Relaxed structures from a DFT study of a neutral B atom on C's site in H-covered 4H-SiC(0001)

They can include metastable forms and reference structures, such as a clean host or a free molecule. Learned potentials proposed many of the starting structures, and made any amorphous part.

A slab (BC59H24Si60, net moment 1 μB), relaxed in r2SCAN+rVV10 with the first 36 atoms held:
144
Lattice="10.6518 0 0 -5.3259 9.2247 0 0 0 25" pbc="T T F"
H 3.551 0 6
H 8.877 0 6
H 0.888 1.538 6
H 6.213 1.538 6
H -1.775 3.075 6
H 3.551 3.075 6
H 0.888 4.612 6
H 6.213 4.612 6
H -1.775 6.15 6
H 3.551 6.15 6
H -4.438 7.687 6
H 0.888 7.687 6
C 3.551 0 7.08
C 8.877 0 7.08
C 0.888 1.538 7.08
C 6.213 1.538 7.08
C -1.775 3.075 7.08
C 3.551 3.075 7.08
C 0.888 4.612 7.08
C 6.213 4.612 7.08
C -1.775 6.15 7.08
C 3.551 6.15 7.08
C -4.438 7.687 7.08
C 0.888 7.687 7.08
Si 1.775 0 7.707
Si 7.101 0 7.707
Si -0.888 1.538 7.707
Si 4.438 1.538 7.707
Si 1.775 3.075 7.707
Si 7.101 3.075 7.707
Si -0.888 4.612 7.707
Si 4.438 4.612 7.707
Si -3.551 6.15 7.707
Si 1.775 6.15 7.707
Si -0.888 7.687 7.707
Si 4.438 7.687 7.707
C 1.775 0 9.595
C 7.101 0 9.595
C -0.888 1.538 9.595
C 4.438 1.538 9.596
C 1.775 3.075 9.595
C 7.101 3.075 9.595
C -0.888 4.612 9.596
C 4.438 4.613 9.595
C -3.55 6.149 9.595
C 1.775 6.15 9.595
C -0.887 7.687 9.595
C 4.438 7.687 9.596
Si 3.55 -0.001 10.223
Si 8.876 0.001 10.224
Si 0.888 1.538 10.225
Si 6.214 1.538 10.224
Si -1.775 3.075 10.224
Si 3.55 3.076 10.224
Si 0.888 4.613 10.224
Si 6.214 4.612 10.224
Si -1.775 6.149 10.224
Si 3.55 6.15 10.224
Si -4.438 7.687 10.223
Si 0.888 7.687 10.224
C 8.876 0.001 12.107
C 0.888 1.538 12.108
C 6.214 1.538 12.108
C -1.776 3.074 12.107
C 3.55 3.076 12.106
C 0.888 4.613 12.107
C 6.213 4.611 12.108
C -1.775 6.149 12.108
C 3.55 6.15 12.108
C -4.437 7.686 12.105
C 0.889 7.688 12.108
C -1.775 9.223 12.105
Si 5.325 0.001 12.741
Si 2.664 1.536 12.74
Si 7.989 1.538 12.743
Si 0 3.076 12.744
Si 5.323 3.074 12.742
Si -2.662 4.611 12.742
Si 2.662 4.613 12.743
Si 0 6.15 12.742
Si 5.326 6.15 12.741
Si -2.663 7.687 12.742
Si 2.665 7.689 12.742
Si -5.325 9.223 12.742
C 5.326 0.001 14.63
C 2.672 1.536 14.625
C 7.989 1.539 14.637
C -0.001 3.08 14.63
C 5.321 3.073 14.633
C -2.663 4.611 14.633
C 2.661 4.614 14.635
C 5.325 6.148 14.629
C 0 6.152 14.631
C -2.663 7.686 14.633
C 2.667 7.691 14.634
C 5.326 9.218 14.626
Si 8.885 0.006 15.263
Si 0.888 1.536 15.282
Si 6.21 1.537 15.26
Si -1.771 3.075 15.263
Si 3.54 3.074 15.265
Si 0.886 4.615 15.265
Si 6.211 4.61 15.253
Si -1.775 6.15 15.259
Si 3.552 6.151 15.26
Si -4.437 7.685 15.264
Si 0.89 7.691 15.252
Si -1.779 9.223 15.265
C 6.21 1.538 17.15
C 6.207 4.599 17.133
C 0.883 4.658 17.148
C -1.776 6.15 17.147
C 3.552 6.153 17.148
C 6.216 7.637 17.144
C 0.899 7.697 17.133
C -1.749 9.205 17.146
C 8.884 0.001 17.153
C 3.551 3.078 17.152
C 8.865 3.09 17.152
B 0.934 1.518 17.256
Si 7.093 0.005 17.77
Si 4.424 1.532 17.771
Si 7.083 3.078 17.768
Si -0.888 4.626 17.77
Si 4.441 4.62 17.769
Si 7.1 6.123 17.763
Si 1.779 6.178 17.766
Si -0.87 7.679 17.765
Si 4.451 7.684 17.77
Si 9.676 1.563 17.871
Si 1.781 3.184 17.867
Si -3.515 9.118 17.852
H 4.424 1.533 19.262
H 7.081 3.088 19.258
H 1.9 3.379 19.343
H -0.885 4.614 19.262
H 4.459 4.621 19.259
H 7.096 6.103 19.254
H 1.774 6.191 19.256
H -0.85 7.673 19.255
H 4.45 7.691 19.261
H -3.386 8.902 19.326
H 1.765 9.217 19.259
H 9.495 1.56 19.351

A slab (BC59H24Si60, net moment 1 μB), relaxed in r2SCAN+rVV10 with the first 36 atoms held:
144
Lattice="10.6518 0 0 -5.3259 9.2247 0 0 0 25" pbc="T T F"
H 3.551 0 6
H 8.877 0 6
H 0.888 1.538 6
H 6.213 1.538 6
H -1.775 3.075 6
H 3.551 3.075 6
H 0.888 4.612 6
H 6.213 4.612 6
H -1.775 6.15 6
H 3.551 6.15 6
H -4.438 7.687 6
H 0.888 7.687 6
C 3.551 0 7.08
C 8.877 0 7.08
C 0.888 1.538 7.08
C 6.213 1.538 7.08
C -1.775 3.075 7.08
C 3.551 3.075 7.08
C 0.888 4.612 7.08
C 6.213 4.612 7.08
C -1.775 6.15 7.08
C 3.551 6.15 7.08
C -4.438 7.687 7.08
C 0.888 7.687 7.08
Si 1.775 0 7.707
Si 7.101 0 7.707
Si -0.888 1.538 7.707
Si 4.438 1.538 7.707
Si 1.775 3.075 7.707
Si 7.101 3.075 7.707
Si -0.888 4.612 7.707
Si 4.438 4.612 7.707
Si -3.551 6.15 7.707
Si 1.775 6.15 7.707
Si -0.888 7.687 7.707
Si 4.438 7.687 7.707
C 1.775 0 9.593
C 4.44 1.537 9.593
C 9.757 1.537 9.59
C 1.775 3.075 9.593
C 7.1 3.075 9.598
C -0.887 4.611 9.599
C 4.442 4.618 9.59
C 1.776 6.149 9.599
C -3.549 6.151 9.598
C -0.885 7.683 9.592
C 4.439 7.688 9.599
C 1.774 9.224 9.598
Si 8.875 0 10.227
Si 0.878 1.537 10.214
Si 6.212 1.537 10.228
Si 3.556 3.081 10.213
Si 8.875 3.074 10.227
Si 0.889 4.61 10.228
Si 6.214 4.614 10.227
Si 3.552 6.15 10.227
Si -1.774 6.15 10.228
Si -4.437 7.689 10.229
Si 0.887 7.686 10.228
Si -1.772 9.221 10.215
C 0.869 1.535 12.08
C 6.211 1.536 12.117
C 3.563 3.088 12.082
C 8.874 3.074 12.114
C 0.89 4.608 12.117
C 6.216 4.614 12.113
C 3.553 6.149 12.115
C -1.773 6.151 12.116
C -4.436 7.69 12.117
C 0.887 7.685 12.115
C -1.767 9.214 12.089
C 3.547 9.223 12.113
Si -0.002 0.004 12.748
Si 2.654 1.547 12.699
Si 7.987 1.535 12.749
Si 0 3.066 12.747
Si 5.325 3.077 12.748
Si -2.661 4.614 12.747
Si 2.67 4.603 12.745
Si 0.003 6.146 12.749
Si 5.33 6.151 12.748
Si -2.658 7.696 12.749
Si 2.663 7.684 12.747
Si 5.32 -0.001 12.75
B 2.641 1.549 14.632
C 7.992 1.531 14.642
C -0.016 3.073 14.642
C 5.366 3.088 14.645
C -2.653 4.619 14.641
C 2.675 4.603 14.642
C 0.009 6.14 14.643
C 5.336 6.148 14.642
C -2.656 7.69 14.647
C 2.662 7.672 14.641
C 0.019 9.215 14.649
C 5.294 9.203 14.644
Si 0.84 1.508 15.313
Si 6.226 1.536 15.275
Si 3.621 3.089 15.32
Si 8.874 3.071 15.273
Si 0.898 4.591 15.271
Si 6.234 4.621 15.275
Si -1.758 6.144 15.277
Si 3.565 6.145 15.274
Si -4.437 7.691 15.273
Si 0.899 7.669 15.277
Si -1.728 9.192 15.339
Si 3.541 9.213 15.274
C 0.865 1.528 17.21
C 6.22 1.533 17.162
C 3.573 3.083 17.208
C 8.877 3.07 17.159
C 0.896 4.602 17.156
C 6.223 4.613 17.161
C -1.765 6.145 17.161
C 3.56 6.145 17.158
C -4.432 7.684 17.16
C 0.894 7.676 17.162
C -1.759 9.208 17.216
C 3.548 9.217 17.16
Si 4.457 1.535 17.811
Si 9.745 1.531 17.806
Si 1.779 3.067 17.792
Si 7.106 3.074 17.779
Si -0.88 4.601 17.775
Si 4.457 4.625 17.804
Si -3.541 6.149 17.779
Si 1.785 6.138 17.776
Si -0.869 7.663 17.809
Si 4.442 7.685 17.777
Si -3.553 9.217 17.803
Si 1.778 9.216 17.781
H 4.481 1.533 19.301
H 9.679 1.532 19.296
H 1.774 3.09 19.283
H 7.103 3.075 19.271
H -0.878 4.602 19.267
H 4.481 4.671 19.295
H 1.787 6.134 19.267
H -3.537 6.153 19.27
H -0.847 7.623 19.299
H 4.442 7.684 19.268
H -3.558 9.191 19.294
H 1.772 9.214 19.272

A slab (BC59H24Si60, net moment 1 μB), relaxed in r2SCAN+rVV10 with the first 36 atoms held:
144
Lattice="10.6518 0 0 -5.3259 9.2247 0 0 0 25" pbc="T T F"
H 3.551 0 6
H 8.877 0 6
H 0.888 1.538 6
H 6.213 1.538 6
H -1.775 3.075 6
H 3.551 3.075 6
H 0.888 4.612 6
H 6.213 4.612 6
H -1.775 6.15 6
H 3.551 6.15 6
H -4.438 7.687 6
H 0.888 7.687 6
C 3.551 0 7.08
C 8.877 0 7.08
C 0.888 1.538 7.08
C 6.213 1.538 7.08
C -1.775 3.075 7.08
C 3.551 3.075 7.08
C 0.888 4.612 7.08
C 6.213 4.612 7.08
C -1.775 6.15 7.08
C 3.551 6.15 7.08
C -4.438 7.687 7.08
C 0.888 7.687 7.08
Si 1.775 0 7.707
Si 7.101 0 7.707
Si -0.888 1.538 7.707
Si 4.438 1.538 7.707
Si 1.775 3.075 7.707
Si 7.101 3.075 7.707
Si -0.888 4.612 7.707
Si 4.438 4.612 7.707
Si -3.551 6.15 7.707
Si 1.775 6.15 7.707
Si -0.888 7.687 7.707
Si 4.438 7.687 7.707
C 1.775 -0.001 9.593
C 7.1 0 9.599
C 4.438 1.537 9.593
C 9.759 1.538 9.592
C 1.775 3.076 9.593
C 7.1 3.075 9.599
C -0.888 4.611 9.598
C 4.441 4.619 9.59
C 1.776 6.149 9.598
C -3.55 6.151 9.599
C -0.884 7.681 9.59
C 4.438 7.689 9.598
Si 8.876 0.001 10.228
Si 0.883 1.538 10.216
Si 6.211 1.537 10.228
Si 3.553 3.083 10.214
Si 8.876 3.074 10.228
Si 0.888 4.611 10.229
Si 6.213 4.614 10.227
Si -1.774 6.148 10.227
Si 3.551 6.151 10.227
Si -4.438 7.69 10.229
Si 0.888 7.685 10.227
Si -1.771 9.216 10.214
C 8.876 0.003 12.116
C 0.875 1.539 12.089
C 6.208 1.537 12.117
C 3.556 3.092 12.082
C 8.875 3.073 12.115
C 0.887 4.61 12.117
C 6.212 4.614 12.115
C -1.775 6.146 12.113
C 3.551 6.153 12.113
C -4.438 7.691 12.117
C 0.888 7.685 12.114
C -1.768 9.207 12.08
Si 0.005 0.009 12.749
Si 2.676 1.535 12.699
Si 7.983 1.538 12.749
Si 5.314 3.077 12.745
Si 2.665 4.613 12.749
Si 7.986 4.61 12.748
Si -0.001 6.147 12.749
Si 5.325 6.154 12.748
Si -2.659 7.687 12.748
Si 2.663 7.689 12.748
Si -0.009 9.22 12.746
Si 0.002 3.069 12.751
C -0.002 0.006 14.648
B 2.685 1.526 14.632
C 7.975 1.54 14.643
C -0.016 3.085 14.649
C 5.312 3.081 14.642
C 7.976 4.603 14.642
C 2.654 4.655 14.645
C -0.008 6.149 14.642
C 5.319 6.157 14.642
C -2.667 7.647 14.644
C 2.662 7.7 14.642
C 0.003 9.211 14.642
Si 8.862 0.011 15.277
Si 6.189 1.536 15.271
Si 0.835 1.558 15.34
Si 3.527 3.144 15.319
Si 8.855 3.074 15.277
Si 0.881 4.622 15.275
Si 6.202 4.622 15.274
Si -1.781 6.134 15.274
Si 3.547 6.172 15.275
Si -4.437 7.689 15.274
Si 0.884 7.683 15.273
Si -1.781 9.167 15.313
C 8.866 0.006 17.161
C 0.865 1.542 17.217
C 6.2 1.539 17.156
C 3.546 3.099 17.208
C 8.864 3.074 17.162
C 0.879 4.615 17.162
C 6.204 4.618 17.158
C -1.781 6.143 17.16
C 3.546 6.159 17.161
C 0.882 7.685 17.158
C 6.207 7.69 17.16
C -1.774 9.2 17.21
Si 7.087 0.001 17.775
Si 4.428 1.537 17.791
Si 9.733 1.541 17.809
Si 1.764 3.089 17.811
Si 7.085 3.077 17.776
Si -0.897 4.61 17.781
Si 4.439 4.635 17.805
Si 1.771 6.153 17.779
Si 7.097 6.152 17.777
Si -0.885 7.667 17.806
Si 4.432 7.694 17.78
Si -3.557 9.217 17.804
H 7.086 0.003 19.267
H 4.451 1.543 19.283
H 9.688 1.54 19.3
H 1.75 3.109 19.302
H 7.082 3.077 19.267
H -0.895 4.604 19.272
H 4.468 4.68 19.295
H 1.774 6.151 19.271
H 7.096 6.152 19.269
H -0.851 7.612 19.296
H 4.433 7.701 19.271
H -3.577 9.2 19.295

A slab (BC59H24Si60, net moment 1 μB), relaxed in r2SCAN+rVV10 with the first 36 atoms held:
144
Lattice="10.6518 0 0 -5.3259 9.2247 0 0 0 25" pbc="T T F"
H 3.551 0 6
H 8.877 0 6
H 0.888 1.538 6
H 6.213 1.538 6
H -1.775 3.075 6
H 3.551 3.075 6
H 0.888 4.612 6
H 6.213 4.612 6
H -1.775 6.15 6
H 3.551 6.15 6
H -4.438 7.687 6
H 0.888 7.687 6
C 3.551 0 7.08
C 8.877 0 7.08
C 0.888 1.538 7.08
C 6.213 1.538 7.08
C -1.775 3.075 7.08
C 3.551 3.075 7.08
C 0.888 4.612 7.08
C 6.213 4.612 7.08
C -1.775 6.15 7.08
C 3.551 6.15 7.08
C -4.438 7.687 7.08
C 0.888 7.687 7.08
Si 1.775 0 7.707
Si 7.101 0 7.707
Si -0.888 1.538 7.707
Si 4.438 1.538 7.707
Si 1.775 3.075 7.707
Si 7.101 3.075 7.707
Si -0.888 4.612 7.707
Si 4.438 4.612 7.707
Si -3.551 6.15 7.707
Si 1.775 6.15 7.707
Si -0.888 7.687 7.707
Si 4.438 7.687 7.707
C 7.102 0 9.6
C 4.438 1.536 9.601
C 9.748 1.538 9.579
C 1.781 3.088 9.578
C 7.1 3.075 9.6
C -0.887 4.612 9.601
C 4.438 4.612 9.6
C 7.102 6.147 9.6
C 1.776 6.152 9.599
C -0.886 7.686 9.601
C 4.44 7.686 9.601
C -3.544 9.212 9.579
Si 8.882 0.002 10.23
Si 0.889 1.537 10.193
Si 6.215 1.537 10.231
Si -1.773 3.075 10.233
Si 3.545 3.073 10.228
Si 0.888 4.613 10.232
Si 6.212 4.611 10.23
Si -1.775 6.149 10.231
Si 3.55 6.149 10.231
Si -4.436 7.687 10.231
Si 0.889 7.688 10.23
Si -1.779 9.223 10.228
C 6.215 1.537 12.12
B 0.858 1.551 12.108
C 3.548 3.079 12.119
C 8.854 3.091 12.12
C 6.206 4.606 12.117
C 0.887 4.653 12.12
C 3.551 6.148 12.12
C -1.775 6.151 12.121
C 0.892 7.696 12.117
C 6.217 7.651 12.121
C -1.763 9.211 12.12
C 3.547 9.222 12.119
Si 2.707 1.519 12.795
Si 7.999 1.541 12.76
Si -0.011 3.127 12.781
Si 5.331 3.07 12.759
Si 2.655 4.614 12.759
Si 7.98 4.618 12.758
Si 5.323 6.134 12.758
Si 0 6.165 12.758
Si -2.663 7.679 12.76
Si 2.663 7.682 12.759
Si 0.011 9.224 12.759
Si 5.334 9.167 12.79
C 5.325 3.075 14.649
C 2.661 7.686 14.65
C 5.327 0.001 14.65
C 2.678 1.535 14.673
C 7.992 1.539 14.653
C -0.011 3.098 14.678
C 2.659 4.612 14.653
C 7.984 4.616 14.651
C 5.323 6.146 14.651
C -0.002 6.156 14.651
C -2.665 7.687 14.654
C 5.32 9.204 14.677
Si 0.879 1.542 15.272
Si 6.214 1.538 15.28
Si -1.78 3.082 15.29
Si 3.551 3.081 15.288
Si 0.883 4.621 15.292
Si 6.211 4.613 15.282
Si 3.549 6.149 15.28
Si -1.777 6.15 15.281
Si 0.886 7.688 15.282
Si 6.213 7.679 15.294
Si -1.773 9.218 15.291
Si 3.546 9.223 15.288
C 8.872 0 17.173
C 0.886 1.538 17.162
C 6.211 1.538 17.165
C 3.55 3.078 17.172
C 8.87 3.076 17.175
C 0.888 4.619 17.178
C 6.211 4.612 17.167
C -1.776 6.149 17.167
C 3.549 6.152 17.166
C 0.886 7.689 17.167
C 6.215 7.682 17.178
C -1.775 9.221 17.174
Si 1.773 0.001 17.787
Si 7.097 0.002 17.788
Si 4.437 1.538 17.787
Si 9.762 1.538 17.787
Si 1.772 3.075 17.787
Si 7.096 3.074 17.79
Si -0.889 4.613 17.79
Si 4.437 4.616 17.788
Si 7.103 6.145 17.791
Si 1.776 6.155 17.791
Si -0.888 7.684 17.79
Si 4.436 7.687 17.789
H 1.771 0.008 19.279
H 7.088 0.004 19.279
H -0.884 1.537 19.278
H 4.441 1.539 19.278
H 1.773 3.069 19.278
H 7.084 3.073 19.281
H -0.893 4.617 19.282
H 4.439 4.621 19.279
H 7.109 6.135 19.282
H 1.784 6.166 19.282
H -0.884 7.677 19.281
H 4.432 7.684 19.28

A slab (BC59H24Si60, net moment 1 μB), relaxed in r2SCAN+rVV10 with the first 36 atoms held:
144
Lattice="10.6518 0 0 -5.3259 9.2247 0 0 0 25" pbc="T T F"
H 3.551 0 6
H 8.877 0 6
H 0.888 1.538 6
H 6.213 1.538 6
H -1.775 3.075 6
H 3.551 3.075 6
H 0.888 4.612 6
H 6.213 4.612 6
H -1.775 6.15 6
H 3.551 6.15 6
H -4.438 7.687 6
H 0.888 7.687 6
C 3.551 0 7.08
C 8.877 0 7.08
C 0.888 1.538 7.08
C 6.213 1.538 7.08
C -1.775 3.075 7.08
C 3.551 3.075 7.08
C 0.888 4.612 7.08
C 6.213 4.612 7.08
C -1.775 6.15 7.08
C 3.551 6.15 7.08
C -4.438 7.687 7.08
C 0.888 7.687 7.08
Si 1.775 0 7.707
Si 7.101 0 7.707
Si -0.888 1.538 7.707
Si 4.438 1.538 7.707
Si 1.775 3.075 7.707
Si 7.101 3.075 7.707
Si -0.888 4.612 7.707
Si 4.438 4.612 7.707
Si -3.551 6.15 7.707
Si 1.775 6.15 7.707
Si -0.888 7.687 7.707
Si 4.438 7.687 7.707
C 7.101 0 9.601
C 4.438 1.536 9.601
C 9.749 1.539 9.578
C 1.784 3.089 9.58
C 7.098 3.076 9.6
C -0.889 4.612 9.601
C 4.438 4.613 9.6
C -3.551 6.149 9.601
C 1.776 6.15 9.6
C -0.885 7.685 9.6
C 4.438 7.688 9.602
C -3.542 9.213 9.578
Si 8.879 0.005 10.226
Si 0.885 1.533 10.188
Si 6.213 1.538 10.231
Si 3.548 3.072 10.232
Si 8.875 3.075 10.232
Si 0.886 4.608 10.232
Si 6.212 4.613 10.23
Si 3.55 6.149 10.231
Si -1.775 6.15 10.231
Si -4.436 7.692 10.226
Si 0.889 7.687 10.23
Si -1.774 9.223 10.232
C 8.871 0.005 12.119
C 6.216 1.538 12.12
B 0.912 1.578 12.105
C 3.565 3.082 12.12
C 8.84 3.097 12.122
C 0.886 4.627 12.12
C 6.208 4.621 12.117
C 3.55 6.149 12.121
C -1.776 6.152 12.12
C -4.431 7.686 12.119
C 0.898 7.686 12.117
C -1.737 9.204 12.122
Si 2.715 1.506 12.787
Si 7.986 1.547 12.76
Si -0.054 3.104 12.788
Si 5.333 3.078 12.758
Si 2.658 4.603 12.76
Si 7.975 4.623 12.758
Si 5.32 6.146 12.758
Si -0.002 6.157 12.758
Si -2.653 7.69 12.76
Si 2.662 7.68 12.758
Si 0.017 9.218 12.757
Si 5.301 9.184 12.797
C 5.327 6.154 14.649
C 2.666 7.69 14.649
C 5.333 0.002 14.652
C 2.689 1.536 14.679
C 7.991 1.544 14.654
C -0.015 3.096 14.679
C 5.331 3.08 14.65
C -2.665 4.62 14.652
C 2.663 4.612 14.653
C 0.002 6.157 14.65
C -2.659 7.693 14.654
C 5.321 9.217 14.67
Si 3.562 0.001 15.295
Si 8.871 0.006 15.289
Si 6.216 1.542 15.281
Si 0.895 1.55 15.273
Si -1.78 3.085 15.295
Si 3.559 3.079 15.289
Si 0.887 4.621 15.289
Si 6.216 4.617 15.281
Si -1.773 6.154 15.281
Si 3.552 6.152 15.279
Si -4.43 7.686 15.288
Si 0.89 7.692 15.281
C 8.876 0.005 17.171
C 0.891 1.542 17.163
C 6.214 1.542 17.166
C 3.556 3.082 17.174
C 8.872 3.08 17.179
C 0.892 4.62 17.174
C 6.215 4.618 17.167
C -1.772 6.153 17.166
C 3.554 6.155 17.164
C -4.434 7.69 17.171
C 0.892 7.691 17.167
C -1.769 9.223 17.179
Si 1.778 0.006 17.787
Si 7.101 0.005 17.788
Si -0.884 1.543 17.787
Si 4.441 1.542 17.79
Si 1.778 3.08 17.787
Si 7.098 3.079 17.792
Si -0.885 4.617 17.79
Si 4.441 4.621 17.789
Si -3.546 6.152 17.788
Si 1.781 6.157 17.789
Si -0.882 7.686 17.792
Si 4.441 7.691 17.785
H 1.771 0.008 19.278
H 7.096 0.006 19.279
H -0.878 1.538 19.278
H 4.447 1.544 19.281
H 1.775 3.074 19.278
H 7.084 3.08 19.283
H -0.887 4.623 19.281
H 4.444 4.631 19.28
H -3.543 6.149 19.279
H 1.788 6.164 19.28
H -0.875 7.674 19.283
H 4.439 7.689 19.276
